Relaxed structures from a DFT study of a Ge dangling bond (backed by three Ge) near the interface of nitrided GeO2 on Ge(001)

They can include metastable forms and reference structures, such as a clean host or a free molecule. Learned potentials proposed many of the starting structures, and made any amorphous part.

A periodic cell (Ge250H7N16O112, charge +1), relaxed in HSE06:
385
Lattice="11.3532 11.3532 0 -11.3532 11.3532 0 0.4159 -0.037 28.0251" pbc="T T T"
O 5.512 11.41 0.14
O 0.114 6.238 0.213
O -5.811 11.423 0.153
O -5.675 16.824 0.199
O 5.656 16.82 0.203
O 0.143 17.662 0.253
Ge -4.408 6.556 0.789
Ge -6.787 10.06 0.751
Ge 4.523 10.063 0.767
Ge -4.393 17.909 0.797
Ge 1.181 12.294 0.86
Ge -10.027 12.373 0.855
Ge -1.788 3.573 1.027
Ge 1.491 7.096 1.012
Ge -0.707 10.588 0.953
Ge -6.857 15.758 0.993
Ge 4.476 15.752 1.004
Ge -1.776 14.919 1.06
Ge 1.559 18.43 1.066
Ge -3.634 13.285 1.187
Ge 7.69 13.309 1.16
Ge -0.574 21.948 1.181
Ge 5.865 8.438 2.06
Ge -5.452 8.453 2.073
Ge 0.19 2.752 2.183
Ge -2.712 5.531 2.232
Ge 2.95 11.27 2.238
Ge 8.687 11.335 2.19
Ge 0.179 14.08 2.229
Ge -2.709 16.877 2.246
Ge 0.158 8.69 2.261
Ge -8.332 11.262 2.256
Ge -2.558 11.417 2.312
Ge 2.951 5.678 2.35
Ge -5.522 14.213 2.371
Ge 5.8 14.195 2.377
Ge 2.978 17.008 2.42
Ge 0.212 19.973 2.374
Ge -1.283 7.103 3.544
Ge -4.024 9.866 3.549
Ge 4.428 7.14 3.65
Ge 7.29 9.813 3.555
Ge -1.296 18.418 3.595
Ge -1.154 1.329 3.705
Ge 1.565 4.183 3.66
Ge -6.886 7.146 3.663
Ge -6.94 12.724 3.67
Ge 4.372 12.699 3.659
Ge 1.55 15.516 3.687
Ge -4.124 4.255 3.788
Ge -9.678 9.93 3.824
Ge 1.615 9.911 3.781
Ge -1.202 12.776 3.812
Ge -4.12 15.621 3.814
Ge 0.129 5.655 5.007
Ge -5.468 11.277 5.019
Ge 5.858 11.267 5.008
Ge 0.138 16.993 5.05
Ge -2.669 2.769 5.091
Ge -5.519 5.715 5.141
Ge -2.669 8.477 5.056
Ge 3.034 8.485 5.14
Ge -8.37 14.136 5.099
Ge 2.98 14.124 5.114
Ge -5.54 17.081 5.133
Ge -2.672 19.825 5.071
Ge -8.274 8.47 5.172
Ge -11.14 11.325 5.19
Ge 0.198 11.338 5.18
Ge -2.666 14.186 5.169
Ge -1.248 4.23 6.478
Ge 1.581 7.025 6.476
Ge -4.084 7.112 6.532
Ge -6.868 9.922 6.533
Ge -1.247 9.89 6.511
Ge 4.459 9.905 6.519
Ge -4.088 12.711 6.496
Ge 7.264 12.687 6.471
Ge -6.956 15.6 6.495
Ge -1.255 15.619 6.545
Ge 4.402 15.592 6.493
Ge 1.592 18.38 6.49
Ge -4.103 18.468 6.54
Ge -1.247 21.238 6.517
Ge 1.589 12.748 6.589
Ge -9.757 12.764 6.583
Ge 2.987 5.638 7.946
Ge -2.663 5.657 7.9
Ge 0.181 8.459 7.9
Ge -8.319 11.318 7.938
Ge -2.665 11.32 7.936
Ge 3.033 11.313 7.939
Ge 8.687 11.319 7.934
Ge -5.522 14.157 7.883
Ge 5.842 14.15 7.871
Ge -2.671 17.043 7.933
Ge 0.187 19.814 7.91
Ge 0.154 2.839 7.957
Ge -5.492 8.503 7.983
Ge 5.845 8.509 7.981
Ge 0.158 14.188 7.97
Ge 2.997 16.985 7.953
Ge -4.103 4.24 9.281
Ge -1.236 7.064 9.328
Ge -9.739 9.871 9.332
Ge 1.612 9.864 9.329
Ge 4.437 12.747 9.323
Ge -6.923 12.754 9.332
Ge -4.11 15.601 9.29
Ge -1.239 18.439 9.348
Ge -1.27 1.41 9.375
Ge 1.58 4.233 9.381
Ge -6.937 7.067 9.378
Ge 4.408 7.067 9.379
Ge -4.067 9.924 9.374
Ge 7.279 9.925 9.372
Ge -1.27 12.76 9.382
Ge 1.584 15.583 9.386
Ge 0.188 11.284 10.73
Ge 0.185 22.641 10.729
Ge -2.719 2.881 10.758
Ge 0.172 5.678 10.774
Ge -2.648 8.482 10.753
Ge 3.002 8.484 10.831
Ge -5.505 11.352 10.752
Ge 5.849 11.354 10.754
Ge -8.344 14.141 10.763
Ge 3.019 14.138 10.759
Ge -2.721 14.235 10.759
Ge -5.5 16.983 10.766
Ge 0.171 17.033 10.774
Ge 5.86 16.979 10.761
Ge 3.006 19.836 10.828
Ge -2.653 19.851 10.765
Ge 1.618 12.677 12.149
Ge -1.299 4.321 12.171
Ge -4.064 7.067 12.164
Ge -6.876 9.926 12.198
Ge -1.22 9.878 12.171
Ge 4.476 9.928 12.2
Ge -9.741 12.677 12.152
Ge -4.165 12.83 12.161
Ge 7.187 12.831 12.162
Ge -6.917 15.547 12.174
Ge 4.441 15.547 12.171
Ge -1.302 15.676 12.171
Ge -4.069 18.424 12.166
Ge 1.568 18.406 12.248
Ge -1.224 21.243 12.18
Ge 1.571 7.051 12.252
Ge 0.113 2.781 13.415
Ge -2.683 11.399 13.432
Ge 8.664 11.405 13.441
Ge 0.118 14.138 13.411
Ge 3.039 5.58 13.599
Ge -5.45 8.477 13.602
Ge 5.899 8.479 13.607
Ge -8.278 11.326 13.639
Ge 3.078 11.332 13.642
Ge 3.038 16.934 13.591
Ge -2.666 5.758 13.688
Ge 0.122 8.451 13.686
Ge -5.592 14.152 13.707
Ge 5.764 14.157 13.707
Ge -2.673 17.11 13.688
Ge 0.119 19.804 13.684
Ge 1.522 4.089 14.851
Ge -4.016 10.023 14.902
Ge 7.328 10.026 14.907
Ge -1.308 12.801 14.854
Ge 10.037 12.805 14.863
Ge 1.519 15.451 14.852
Ge 4.468 7.036 14.993
Ge 1.641 9.884 14.979
Ge -4.082 15.592 14.997
Ge 7.276 15.595 14.994
Ge 4.465 18.388 14.982
Ge 1.639 21.234 14.979
Ge -6.988 12.722 15.242
Ge 4.363 12.736 15.245
Ge -1.371 7.21 15.288
Ge -1.379 18.564 15.285
Ge 0.197 0.07 16.15
Ge 0.337 5.691 16.227
Ge 0.21 11.434 16.155
Ge 0.334 17.055 16.229
Ge -2.632 2.869 16.345
Ge 2.754 8.129 16.329
Ge -2.627 14.217 16.335
Ge 2.761 19.483 16.328
Ge -5.33 5.795 16.404
Ge 6.02 5.787 16.417
Ge 2.497 2.537 16.51
O 1.673 6.774 16.546
Ge -2.312 9.277 16.513
Ge 9.028 9.271 16.514
Ge -5.385 11.274 16.489
Ge 5.96 11.285 16.491
Ge 2.498 13.913 16.519
O 1.661 18.145 16.555
O -4.134 7.03 16.907
O 7.229 7.002 16.938
N 1.221 1.3 17.177
H -1.701 3.715 17.208
N -0.894 10.302 17.173
N 10.449 10.292 17.171
N 1.227 12.669 17.187
H -1.694 15.063 17.198
O -6.37 10.175 17.476
O 4.959 10.205 17.482
O 0.175 4.761 17.753
Ge -4.126 12.953 17.766
Ge 7.22 12.957 17.772
O 0.182 16.138 17.763
O 5.364 16.609 17.95
N 2.928 3.592 18.015
O 5.334 5.247 17.952
O 3.161 8.259 18.031
O -5.659 13.835 18.026
O 5.683 13.836 18.027
N 2.937 14.988 18.011
O 3.192 19.585 18.026
N -3.272 9.39 18.121
N 8.07 9.389 18.123
Ge -4.031 7.78 18.502
Ge 7.301 7.787 18.517
Ge -6.684 15.119 18.589
Ge 4.678 15.138 18.588
Ge -6.806 9.025 18.717
Ge 4.52 9.051 18.719
Ge 1.524 4.446 18.843
Ge -0.264 9.631 18.778
O 1.358 10.265 18.803
Ge -9.81 11.981 18.825
Ge 1.529 12.009 18.843
Ge -0.279 20.979 18.781
O 1.352 21.592 18.793
O -0.156 7.895 18.884
Ge 1.535 15.84 18.851
O -0.188 19.244 18.911
O -5.611 7.864 19.186
O 5.708 7.875 19.168
O -8.154 12.279 19.255
O 3.17 12.327 19.314
N -3.178 12.493 19.315
N 8.162 12.493 19.323
O -2.988 6.829 19.477
Ge -2.934 10.636 19.484
Ge 8.407 10.636 19.485
O -3.034 18.221 19.549
O 1.857 5.986 19.579
O 1.841 17.371 19.628
O -2.799 4.031 19.839
O -2.855 15.39 19.823
O -1.329 10.215 20.045
O 10.017 10.232 20.043
O 0.437 0.961 20.119
O 0.4 12.326 20.125
O 0.895 3.609 20.228
Ge 0.479 6.886 20.168
O 0.929 14.953 20.211
Ge 0.44 18.244 20.206
O -7.227 9.707 20.251
O 4.109 9.732 20.256
O -6.556 15.128 20.334
O 4.815 15.151 20.331
Ge -2.497 5.6 20.573
O -4.141 10.142 20.623
O 7.202 10.117 20.617
Ge -7.457 11.367 20.575
Ge 3.886 11.389 20.606
Ge -2.926 13.809 20.624
Ge 8.438 13.804 20.634
Ge -2.526 16.943 20.578
O -0.798 5.889 20.846
O -5.98 12.231 20.834
O 5.371 12.246 20.848
O -0.819 17.192 20.826
Ge 0.26 2.321 21.173
Ge 0.251 13.698 21.168
O 1.166 7.862 21.426
Ge -5.982 13.879 21.417
Ge 5.378 13.9 21.418
O 1.025 19.24 21.501
O -1.439 2.354 21.587
O -1.448 13.76 21.577
O -4.273 14.029 21.767
O 7.087 14.044 21.765
O -8.489 11.46 21.96
O 2.89 11.469 22.021
O -3.388 5.707 22.08
O -3.374 17.04 22.111
Ge 7.286 9.992 22.346
Ge -4.047 10.013 22.353
O -3.159 8.51 22.538
O 8.209 8.511 22.561
O 1.211 13.637 22.64
O 1.216 2.257 22.65
O -7.168 13.922 22.723
O 4.185 13.964 22.717
Ge -3.939 7.053 23.039
O -5.668 7.348 22.96
O 5.717 7.343 22.979
H 5.907 10.028 22.956
H -5.423 10.066 22.969
O -2.996 11.279 22.994
O 8.308 11.286 22.981
Ge -8.576 12.883 22.964
Ge 2.777 12.93 22.97
Ge 1.521 7.443 23.067
Ge -3.911 18.398 23.06
Ge 1.446 18.863 23.137
O 1.642 5.675 23.279
O 1.534 17.099 23.379
O 3.063 8.113 23.541
O 3.029 19.511 23.5
O 0.205 8.273 23.882
O 0.191 19.735 24.013
Ge 4.487 7.343 24.207
Ge -6.907 7.38 24.176
O 4.188 5.659 24.578
O -8.402 12.219 24.56
O 2.927 12.38 24.61
O 4.121 17.064 24.591
Ge 2.531 5.139 24.718
O -3.637 6.881 24.726
Ge -2.726 11.381 24.717
Ge 8.533 11.44 24.702
O -3.604 18.21 24.744
Ge 2.453 16.603 24.814
H -4.03 15.452 25.049
O -1.931 12.888 25.116
O 9.341 12.945 25.071
O 2.653 3.47 25.228
Ge -0.245 9.367 25.156
O -1.914 9.892 25.185
O 9.35 9.977 25.242
O 0.503 10.953 25.163
H 7.137 15.485 25.237
Ge -0.335 20.821 25.262
O 0.421 22.399 25.335
O -4.345 11.315 25.435
O 6.903 11.398 25.393
O 2.522 14.949 25.354
N -3.276 4.24 25.592
O -6.472 8.231 25.649
N -3.167 15.565 25.561
O -1.029 5.913 25.689
O 4.916 8.181 25.686
O -0.975 17.346 25.726
Ge -9.3 11.401 25.803
Ge 2.053 11.425 25.782
Ge -2.769 5.933 25.874
O 1.789 6.19 25.879
Ge -2.719 17.268 25.886
O 1.792 17.801 25.906
O 2.733 9.863 26.082
O -6.291 13.256 26.121
O -8.745 9.8 26.172
O 4.987 13.338 26.195
Ge -2.423 14.107 26.298
Ge 8.862 14.135 26.281
Ge -7.868 13.931 26.529
Ge 0.266 6.648 26.564
O 0.055 8.393 26.585
Ge 3.374 13.964 26.581
Ge 0.251 18.148 26.636
Ge -4.96 12.295 26.749
O -0.095 19.885 26.739
Ge 6.31 12.331 26.753
Ge -7.459 8.891 26.94
Ge 3.898 8.881 26.936
N -9.04 12.618 27.131
N 2.218 12.624 27.146
O -1.161 3.395 27.265
O -1.127 14.764 27.295
O -3.059 6.831 27.354
N -3.578 13.239 27.402
N 7.726 13.246 27.389
O -3.02 18.153 27.371
H -0.87 10.262 27.604
O 3.759 3.694 27.841
O 3.042 7.629 27.816
O 3.678 15.074 27.901
O 3.153 18.998 27.935

A periodic cell (Ge250H7N16O112, net moment 1 μB), relaxed in HSE06:
385
Lattice="11.3532 11.3532 0 -11.3532 11.3532 0 0.4159 -0.037 28.0251" pbc="T T T"
O 5.506 11.399 0.144
O 0.121 6.23 0.221
O -5.807 11.391 0.158
O -5.68 16.827 0.208
O 5.659 16.821 0.208
O 0.142 17.613 0.238
Ge -4.403 6.551 0.8
Ge -6.811 10.055 0.776
Ge 4.526 10.053 0.781
Ge -10.129 12.288 0.848
Ge -4.393 17.909 0.804
Ge -0.666 21.86 0.843
Ge 1.187 12.294 0.863
Ge 1.495 7.088 1.026
Ge -0.705 10.589 0.961
Ge -6.866 15.758 0.997
Ge 4.48 15.752 1.011
Ge -1.794 3.55 1.051
Ge -1.783 14.917 1.066
Ge 1.52 18.445 1.068
Ge -3.64 13.28 1.198
Ge 7.702 13.26 1.185
Ge -5.461 8.448 2.078
Ge 5.885 8.448 2.075
Ge 0.186 2.722 2.194
Ge -2.711 5.52 2.239
Ge -8.371 11.276 2.248
Ge 2.956 11.273 2.246
Ge 8.796 11.346 2.222
Ge 0.18 14.084 2.231
Ge 0.158 8.687 2.267
Ge -2.559 11.413 2.32
Ge -2.703 16.885 2.251
Ge 0.173 20.044 2.297
Ge 2.951 5.672 2.37
Ge -5.533 14.21 2.377
Ge 5.817 14.196 2.375
Ge 2.964 17.02 2.4
Ge -1.288 7.1 3.549
Ge 7.324 9.854 3.537
Ge -4.032 9.863 3.552
Ge -1.274 18.454 3.563
Ge -1.191 1.37 3.742
Ge 1.548 4.172 3.661
Ge -6.902 7.146 3.665
Ge 4.435 7.145 3.652
Ge -6.959 12.717 3.666
Ge 4.381 12.709 3.661
Ge 1.554 15.526 3.683
Ge -4.125 4.258 3.803
Ge -9.708 9.919 3.793
Ge 1.616 9.913 3.783
Ge -1.202 12.778 3.814
Ge -4.123 15.624 3.81
Ge 0.129 5.657 5.014
Ge -5.477 11.281 5.017
Ge 5.874 11.275 5.002
Ge 0.134 17.012 5.032
Ge -2.658 2.801 5.122
Ge -5.528 5.721 5.14
Ge -2.671 8.479 5.058
Ge 3.04 8.491 5.144
Ge -8.376 14.137 5.1
Ge 2.979 14.13 5.111
Ge -5.538 17.083 5.136
Ge -2.67 19.833 5.056
Ge -8.294 8.49 5.157
Ge -11.15 11.335 5.169
Ge 0.199 11.34 5.183
Ge -2.667 14.191 5.168
Ge -1.254 4.257 6.503
Ge 1.583 7.03 6.476
Ge -4.09 7.117 6.534
Ge -6.877 9.923 6.527
Ge -1.25 9.893 6.512
Ge 4.469 9.917 6.513
Ge -4.091 12.713 6.493
Ge 7.264 12.706 6.475
Ge -6.959 15.6 6.492
Ge -1.252 15.632 6.533
Ge 4.399 15.597 6.495
Ge 1.591 18.388 6.483
Ge -4.095 18.476 6.531
Ge -1.247 21.247 6.507
Ge -9.767 12.758 6.576
Ge 1.59 12.754 6.588
Ge 2.987 5.641 7.945
Ge -2.664 5.679 7.915
Ge 0.182 8.464 7.902
Ge -8.322 11.323 7.935
Ge -2.667 11.325 7.935
Ge 3.036 11.318 7.937
Ge 8.686 11.324 7.928
Ge -5.523 14.161 7.882
Ge 5.838 14.155 7.875
Ge -2.67 17.049 7.928
Ge 2.992 16.993 7.948
Ge 0.183 19.821 7.903
Ge 0.154 2.844 7.955
Ge -5.497 8.511 7.979
Ge 5.849 8.514 7.975
Ge 0.156 14.197 7.963
Ge -4.105 4.248 9.282
Ge -1.237 7.08 9.337
Ge -9.741 9.874 9.328
Ge 1.614 9.87 9.327
Ge -6.926 12.756 9.329
Ge 4.434 12.753 9.327
Ge -4.109 15.606 9.286
Ge -1.239 18.444 9.344
Ge -1.271 1.414 9.372
Ge 1.579 4.235 9.38
Ge -6.94 7.072 9.375
Ge 4.41 7.072 9.374
Ge -4.07 9.929 9.373
Ge 7.281 9.931 9.368
Ge -1.27 12.767 9.378
Ge 1.582 15.589 9.384
Ge 0.188 11.29 10.727
Ge 0.185 22.645 10.726
Ge -2.72 2.885 10.756
Ge 0.171 5.682 10.772
Ge -2.65 8.495 10.759
Ge 3.003 8.487 10.828
Ge -5.507 11.357 10.751
Ge 5.848 11.357 10.752
Ge -8.343 14.145 10.762
Ge 3.015 14.143 10.759
Ge -2.721 14.24 10.757
Ge -5.499 16.987 10.762
Ge 0.169 17.037 10.772
Ge 5.858 16.985 10.76
Ge 3.003 19.841 10.825
Ge -2.653 19.855 10.762
Ge -9.741 12.68 12.15
Ge 1.616 12.681 12.149
Ge -1.3 4.325 12.169
Ge -4.065 7.072 12.163
Ge 1.57 7.055 12.249
Ge -6.877 9.93 12.197
Ge -1.219 9.888 12.174
Ge 4.476 9.931 12.198
Ge -4.166 12.834 12.16
Ge 7.188 12.834 12.16
Ge -6.915 15.551 12.172
Ge 4.44 15.551 12.17
Ge -1.302 15.679 12.17
Ge -4.068 18.427 12.164
Ge 1.568 18.41 12.247
Ge -1.223 21.247 12.177
Ge 0.114 2.785 13.414
Ge -2.684 11.406 13.435
Ge 8.665 11.408 13.439
Ge 0.116 14.141 13.412
Ge 3.04 5.584 13.595
Ge -5.452 8.482 13.602
Ge 5.899 8.482 13.605
Ge -8.279 11.33 13.637
Ge 3.077 11.333 13.64
Ge 3.038 16.938 13.589
Ge -2.669 5.76 13.686
Ge 0.122 8.455 13.684
Ge -5.591 14.156 13.706
Ge 5.763 14.159 13.705
Ge -2.673 17.113 13.686
Ge 0.119 19.808 13.683
Ge 1.524 4.093 14.85
Ge 1.522 15.452 14.85
Ge -4.016 10.026 14.903
Ge 7.331 10.027 14.906
Ge -1.309 12.807 14.857
Ge 10.039 12.807 14.861
Ge 4.467 7.037 14.99
Ge 1.642 9.886 14.979
Ge -4.082 15.595 14.997
Ge 7.275 15.596 14.995
Ge 4.465 18.39 14.983
Ge 1.64 21.237 14.979
Ge -6.988 12.726 15.241
Ge 4.365 12.734 15.242
Ge -1.372 7.211 15.286
Ge -1.377 18.565 15.284
Ge 0.199 0.073 16.15
Ge 0.338 5.695 16.225
Ge 0.207 11.433 16.153
Ge 0.336 17.055 16.226
Ge -2.631 2.87 16.344
Ge 2.757 8.131 16.329
Ge -2.628 14.222 16.338
Ge 2.761 19.485 16.328
Ge -5.333 5.794 16.405
Ge 6.018 5.789 16.415
Ge 2.499 2.541 16.51
Ge -2.313 9.275 16.513
Ge 9.031 9.271 16.514
Ge -5.385 11.278 16.488
Ge 5.963 11.284 16.489
Ge 2.501 13.909 16.514
O 1.668 6.783 16.553
O 1.661 18.147 16.558
O -4.137 7.029 16.911
O 7.225 7.008 16.932
N 1.221 1.305 17.179
H -1.703 3.716 17.209
N -0.894 10.3 17.172
N 10.451 10.294 17.171
N 1.226 12.668 17.184
H -1.699 15.069 17.204
O -6.367 10.177 17.477
O 4.969 10.197 17.481
O 0.176 4.764 17.751
Ge -4.125 12.954 17.767
Ge 7.224 12.955 17.772
O 0.181 16.131 17.756
N 2.929 3.595 18.017
O 5.335 5.249 17.952
O 3.173 8.251 18.03
O -5.657 13.837 18.031
O 5.69 13.837 18.032
N 2.936 14.976 18.012
O 5.357 16.608 17.951
O 3.193 19.588 18.027
N -3.269 9.388 18.124
N 8.075 9.387 18.125
Ge -4.031 7.78 18.505
Ge 7.309 7.784 18.515
Ge -6.684 15.122 18.591
Ge 4.677 15.134 18.589
Ge -6.806 9.029 18.718
Ge 4.53 9.044 18.718
Ge 1.522 4.448 18.842
Ge -0.263 9.629 18.777
O 1.361 10.258 18.796
Ge -9.807 11.984 18.825
Ge 1.537 12.002 18.836
Ge 1.532 15.827 18.845
Ge -0.273 20.978 18.778
O 1.357 21.595 18.788
O -0.157 7.894 18.893
O -0.177 19.244 18.906
O -5.612 7.866 19.188
O 5.719 7.872 19.176
O -8.151 12.281 19.256
O 3.183 12.313 19.293
N -3.177 12.492 19.316
N 8.168 12.491 19.323
O -2.991 6.824 19.479
Ge -2.932 10.635 19.486
Ge 8.413 10.634 19.488
O -3.018 18.207 19.528
O 1.855 5.985 19.585
O 1.848 17.36 19.612
O -2.797 4.028 19.841
O -2.834 15.388 19.827
O -1.324 10.22 20.044
O 10.024 10.229 20.042
O 0.444 0.956 20.125
O 0.42 12.319 20.127
O 0.884 3.605 20.218
Ge 0.479 6.885 20.178
O 0.911 14.954 20.208
Ge 0.457 18.242 20.198
O -7.224 9.712 20.252
O 4.117 9.727 20.254
O -6.554 15.131 20.336
O 4.811 15.145 20.333
Ge -2.498 5.598 20.577
O -4.135 10.138 20.627
O 7.211 10.12 20.624
Ge -7.454 11.372 20.578
Ge 3.892 11.385 20.596
Ge -2.919 13.807 20.626
Ge 8.442 13.801 20.635
Ge -2.513 16.945 20.579
O -0.799 5.887 20.85
O -5.976 12.235 20.832
O 5.375 12.243 20.842
O -0.809 17.207 20.833
Ge 0.264 2.318 21.176
Ge 0.258 13.689 21.17
O 1.165 7.856 21.439
Ge -5.978 13.882 21.419
Ge 5.379 13.895 21.419
O 1.079 19.227 21.48
O -1.436 2.35 21.588
O -1.442 13.741 21.579
O -4.269 14.032 21.763
O 7.088 14.041 21.764
O -8.484 11.465 21.964
O 2.884 11.468 22.001
O -3.389 5.702 22.083
O -3.375 17.041 22.102
Ge -4.043 10.005 22.358
Ge 7.297 9.991 22.356
O -3.152 8.503 22.541
O 1.225 2.264 22.649
O 8.209 8.502 22.557
O 1.219 13.632 22.641
O -7.162 13.923 22.726
O 4.188 13.95 22.72
O -5.656 7.348 22.978
O 5.717 7.336 22.988
H 5.916 10.026 22.961
H -5.422 10.054 22.969
O -2.998 11.275 23
O 8.32 11.28 22.991
Ge -8.57 12.884 22.975
Ge 2.78 12.914 22.973
Ge -3.929 7.046 23.052
Ge 1.519 7.438 23.082
Ge -3.91 18.391 23.064
Ge 1.47 18.833 23.123
O 1.643 5.67 23.288
O 1.579 17.065 23.338
O 3.065 8.109 23.543
O 3.042 19.492 23.515
O 0.204 8.275 23.89
O 0.187 19.688 23.965
Ge 4.486 7.339 24.216
Ge -6.894 7.367 24.199
O 4.187 5.655 24.585
O -8.396 12.224 24.568
O 2.937 12.327 24.597
O 4.147 17.042 24.588
Ge 2.529 5.133 24.733
O -3.616 6.868 24.735
Ge -2.736 11.38 24.724
Ge 8.559 11.418 24.716
O -3.597 18.202 24.745
Ge 2.482 16.559 24.782
O -1.94 12.887 25.121
O 9.358 12.925 25.093
O 2.644 3.467 25.241
Ge -0.254 9.362 25.169
O -1.922 9.891 25.189
O 9.373 9.943 25.221
O 0.496 10.948 25.178
H -4.126 15.439 25.184
Ge -0.312 20.776 25.229
O 2.563 14.903 25.319
H 7.138 15.466 25.262
O 0.45 22.354 25.255
O -4.358 11.318 25.432
O 6.928 11.367 25.407
N -3.268 4.219 25.596
N -3.207 15.551 25.587
O -1.021 5.897 25.697
O -6.466 8.213 25.673
O 4.914 8.179 25.692
O -0.988 17.278 25.721
Ge -9.304 11.393 25.804
Ge 2.053 11.408 25.791
Ge -2.761 5.911 25.888
O 1.789 6.207 25.875
Ge -2.73 17.25 25.895
O 1.789 17.726 25.876
O 2.715 9.841 26.103
O -8.724 9.797 26.158
O -6.305 13.252 26.153
O 5.001 13.304 26.18
Ge -2.438 14.096 26.312
Ge 8.869 14.118 26.303
Ge 0.266 6.642 26.576
O 0.037 8.384 26.596
Ge -7.893 13.917 26.555
Ge 3.399 13.944 26.58
Ge 0.256 18.075 26.616
O -0.07 19.811 26.68
Ge -4.974 12.28 26.763
Ge 6.328 12.31 26.759
Ge -7.468 8.876 26.959
Ge 3.897 8.871 26.952
N -9.069 12.608 27.138
N 2.229 12.616 27.145
O -1.162 3.393 27.283
O -1.131 14.743 27.3
O -3.051 6.817 27.362
N -3.584 13.217 27.413
N 7.731 13.23 27.405
O -3.028 18.152 27.37
H -0.869 10.267 27.611
O 3.75 3.712 27.836
O 3.049 7.612 27.828
O 3.7 15.062 27.89
O 3.113 18.965 27.9
